Relaxed structures: Cmcm SrSn(010) on P-3m1 Ni2In3(0001)

3 cells of SrSn(010) on 4 of Ni2In3(0001), with [001] along [11-20]; the film is strained by −0.3% and −2.7% in the plane and +0.9% along its normal. The learned potential PET-MAD placed the film on the substrate, for up to three pairs of terminations. DFT then relaxed up to 6 Å on each side of the interface, with the rest of the substrate held and the rest of the film rigid, and the same atoms of each slab alone.

The interface (36 In, 24 Ni, 12 Sn and 12 Sr atoms), relaxed in r2SCAN+rVV10:
84
Lattice="4.3771 0 0 0 15.1626 0 0 0 40.32" pbc="T T F"
In 0.007 2.527 7.207
In 2.195 6.318 7.207
In 0.007 10.108 7.207
In 2.195 13.899 7.207
Ni 2.192 1.262 8.29
Ni 0.004 5.053 8.29
Ni 2.192 8.844 8.29
Ni 0.004 12.634 8.29
In 2.19 3.789 9.002
In 0.001 7.579 9.002
In 2.19 11.37 9.002
In 0.001 15.161 9.002
Ni 0 2.526 9.861
Ni 2.189 6.316 9.861
Ni 0 10.107 9.861
Ni 2.189 13.898 9.861
In 2.189 1.263 10.902
In 0 5.054 10.902
In 2.189 8.844 10.902
In 0 12.635 10.902
In 0 2.527 12.452
In 2.189 6.318 12.452
In 0 10.108 12.452
In 2.189 13.899 12.452
Ni 2.189 1.264 13.57
Ni 0 5.054 13.57
Ni 2.189 8.845 13.57
Ni 0 12.636 13.57
In 0 0 14.314
In 2.189 3.791 14.314
In 0 7.581 14.314
In 2.189 11.372 14.314
Ni 0 2.527 15.059
Ni 2.189 6.318 15.059
Ni 0 10.108 15.059
Ni 2.189 13.899 15.059
In 2.189 1.264 16.177
In 0 5.054 16.177
In 2.189 8.845 16.177
In 0 12.636 16.177
In 4.374 2.571 17.712
In 2.179 13.859 17.682
In 2.193 6.346 17.791
In 4.375 10.079 17.774
Ni 2.166 1.274 18.723
Ni 0.012 5.068 18.834
Ni 4.352 12.61 18.791
Ni 2.205 8.834 18.867
In 4.366 -0.001 19.423
In 2.22 3.789 19.614
In 2.151 11.37 19.675
In 0.009 7.575 19.791
Ni 2.075 13.915 20.236
Ni 0.115 2.47 20.308
Ni 2.182 6.299 20.443
Ni 4.359 10.174 20.39
In 2.439 1.176 21.279
In 4.157 12.901 21.409
In 4.302 4.853 21.495
In 2.24 8.896 21.543
Sr 1.369 11.462 23.733
Sr 0.883 1.673 23.888
Sr 1.228 6.649 23.876
Sn 3.359 14.162 24.492
Sn 3.297 4.137 24.689
Sn 3.411 9.077 24.698
Sn 1.169 14.118 26.46
Sn 1.109 4.093 26.624
Sn 1.224 9.104 26.642
Sr 3.309 1.504 27.185
Sr 3.386 11.636 27.186
Sr 3.353 6.601 27.258
Sr 1.161 4.05 29.995
Sr 1.161 9.104 29.995
Sr 1.161 14.159 29.995
Sn 3.352 1.522 30.72
Sn 3.352 6.577 30.72
Sn 3.352 11.631 30.72
Sn 1.162 1.523 32.692
Sn 1.162 6.577 32.692
Sn 1.162 11.632 32.692
Sr 3.352 4.053 33.224
Sr 3.352 9.107 33.224
Sr 3.352 14.161 33.224

The strained slab of Cmcm SrSn(010) alone (12 Sn and 12 Sr atoms), relaxed in r2SCAN+rVV10:
24
Lattice="4.3771 0 0 0 15.1626 0 0 0 22.4" pbc="T T F"
Sr 1.131 1.502 6.546
Sr 1.131 6.556 6.546
Sr 1.131 11.611 6.546
Sn 3.32 4.029 7.118
Sn 3.32 9.083 7.118
Sn 3.32 14.137 7.118
Sn 1.131 4.028 9.085
Sn 1.131 9.082 9.085
Sn 1.131 14.137 9.085
Sr 3.319 1.501 9.832
Sr 3.319 6.555 9.832
Sr 3.319 11.609 9.832
Sr 1.13 4.027 12.556
Sr 1.13 9.081 12.556
Sr 1.13 14.135 12.556
Sn 3.32 1.499 13.281
Sn 3.32 6.553 13.281
Sn 3.32 11.608 13.281
Sn 1.131 1.5 15.253
Sn 1.131 6.554 15.253
Sn 1.131 11.608 15.253
Sr 3.321 4.029 15.785
Sr 3.321 9.084 15.785
Sr 3.321 14.138 15.785
